Relaxed crystal structures

NiGa2 (Im-3m), relaxed in r2SCAN:
{"group": "Im-3m", "cell": {"a": 8.423}, "sites": [["Ni", "12e", 0.3496, 0, 0], ["Ni", "2a", 0, 0, 0], ["Ga", "12d", 0.25, 0, 0.5], ["Ga", "16f", 0.166, 0.166, 0.166]]}

NiGa2 (I4/mmm), relaxed in r2SCAN:
{"group": "I4/mmm", "cell": {"a": 7.793, "c": 5.748}, "sites": [["Ni", "8i", 0.2372, 0, 0], ["Ga", "4d", 0, 0.5, 0.25], ["Ga", "4e", 0, 0, 0.2899], ["Ga", "8f", 0.25, 0.25, 0.25]]}

NiZn2 (P-62m), relaxed in r2SCAN:
{"group": "P-62m", "cell": {"a": 7.043, "c": 2.592}, "sites": [["Ni", "1b", 0, 0, 0.5], ["Ni", "2c", "1/3", "2/3", 0], ["Zn", "3f", 0.3, 0, 0], ["Zn", "3g", 0.6309, 0, 0.5]]}

NiGa2 (Immm), relaxed in r2SCAN:
{"group": "Immm", "cell": {"a": 3.957, "b": 5.767, "c": 11.418}, "sites": [["Ni", "2a", 0, 0, 0], ["Ni", "4j", 0.5, 0, 0.1575], ["Ga", "4h", 0, 0.2128, 0.5], ["Ga", "8l", 0, 0.2565, 0.1712]]}

Y2Ni (P3m1), relaxed in r2SCAN:
{"group": "P3m1", "cell": {"a": 9.729, "c": 6.308}, "sites": [["Ni", "1a", 0, 0, 0], ["Ni", "3d", 0.8086, 0.1914, 0.3337], ["Ni", "3d", 0.1883, 0.8117, 0.8326], ["Y", "1b", "1/3", "2/3", 0.0491], ["Y", "1c", "2/3", "1/3", 0.5514], ["Y", "3d", 0.1292, 0.8708, 0.2552], ["Y", "3d", 0.8713, 0.1287, 0.7453], ["Y", "3d", 0.5407, 0.4593, 0.0836], ["Y", "3d", 0.4586, 0.5414, 0.5839]]}

Y2Ni (P3m1), relaxed in PBEsol:
{"group": "P3m1", "cell": {"a": 9.583, "c": 6.182}, "sites": [["Ni", "1a", 0, 0, 0], ["Ni", "3d", 0.8089, 0.1911, 0.3199], ["Ni", "3d", 0.1885, 0.8115, 0.8211], ["Y", "1b", "1/3", "2/3", 0.0359], ["Y", "1c", "2/3", "1/3", 0.531], ["Y", "3d", 0.1302, 0.8698, 0.252], ["Y", "3d", 0.8723, 0.1277, 0.7383], ["Y", "3d", 0.5407, 0.4593, 0.065], ["Y", "3d", 0.4586, 0.5414, 0.5679]]}

NiGa2 (Pmm2), relaxed in r2SCAN:
{"group": "Pmm2", "cell": {"a": 7.815, "b": 17.232, "c": 7.79}, "sites": [["Ni", "1b", 0, 0.5, 0.2735], ["Ni", "1a", 0, 0, 0.7636], ["Ni", "2e", 0.2368, 0, 0.0019], ["Ni", "2h", 0.5, 0.1679, 0.2612], ["Ni", "2h", 0.5, 0.1653, 0.7334], ["Ni", "4i", 0.2604, 0.1645, 0.4965], ["Ni", "2g", 0, 0.3329, 0.2336], ["Ni", "2g", 0, 0.3328, 0.7608], ["Ni", "4i", 0.2386, 0.3314, -0.0052], ["Ni", "1d", 0.5, 0.5, 0.26], ["Ni", "1d", 0.5, 0.5, 0.7285], ["Ni", "2f", 0.2607, 0.5, 0.4955], ["Ga", "2h", 0.5, 0.0837, 0.0018], ["Ga", "2h", 0.5, 0.2482, -0.0039], ["Ga", "2h", 0.5, 0.4167, -0.0058], ["Ga", "2g", 0, 0.0841, 0.5048], ["Ga", "2g", 0, 0.2493, 0.4963], ["Ga", "2g", 0, 0.4107, 0.507], ["Ga", "2g", 0, 0.094, 0.0091], ["Ga", "2g", 0, 0.2356, -0.0042], ["Ga", "2g", 0, 0.4283, 0.9936], ["Ga", "2h", 0.5, 0.07, 0.495], ["Ga", "2h", 0.5, 0.2618, 0.4976], ["Ga", "2h", 0.5, 0.4028, 0.4948], ["Ga", "4i", 0.2465, 0.0815, 0.248], ["Ga", "4i", 0.2503, 0.25, 0.2478], ["Ga", "4i", 0.2558, 0.4157, 0.2418], ["Ga", "4i", 0.2509, 0.0831, 0.7522], ["Ga", "4i", 0.2497, 0.2484, 0.746], ["Ga", "4i", 0.2513, 0.417, 0.7486]]}

NiGa2 (Pmm2), relaxed in r2SCAN:
{"group": "Pmm2", "cell": {"a": 5.736, "b": 23.416, "c": 7.809}, "sites": [["Ni", "1b", 0, 0.5, 0.228], ["Ni", "1a", 0, 0, 0.7714], ["Ni", "2g", 0, 0.0784, 0.0094], ["Ni", "2g", 0, 0.2532, 0.0061], ["Ni", "2g", 0, 0.4126, 0.006], ["Ni", "2g", 0, 0.331, 0.2432], ["Ni", "2g", 0, 0.3324, 0.772], ["Ni", "2h", 0.5, 0.1663, 0.2702], ["Ni", "2h", 0.5, 0.1655, 0.7422], ["Ni", "2h", 0.5, 0.086, 0.5032], ["Ni", "2h", 0.5, 0.2453, 0.5079], ["Ni", "2h", 0.5, 0.4199, 0.5077], ["Ni", "1d", 0.5, 0.5, 0.2681], ["Ni", "1d", 0.5, 0.5, 0.7398], ["Ga", "2e", 0.2485, 0, 0.5093], ["Ga", "4i", 0.2484, 0.3321, 0.5075], ["Ga", "4i", 0.2518, 0.1659, 0.0081], ["Ga", "2f", 0.2633, 0.5, 0.9936], ["Ga", "2e", 0.2848, 0, 0.0147], ["Ga", "4i", 0.2893, 0.3328, 0.0074], ["Ga", "4i", 0.2114, 0.1654, 0.505], ["Ga", "2f", 0.2149, 0.5, 0.5069], ["Ga", "4i", 0.246, 0.0813, 0.2553], ["Ga", "4i", 0.2501, 0.2487, 0.2567], ["Ga", "4i", 0.2524, 0.4138, 0.2593], ["Ga", "4i", 0.2522, 0.0827, 0.7594], ["Ga", "4i", 0.2501, 0.2491, 0.7573], ["Ga", "4i", 0.2483, 0.4153, 0.7533]]}
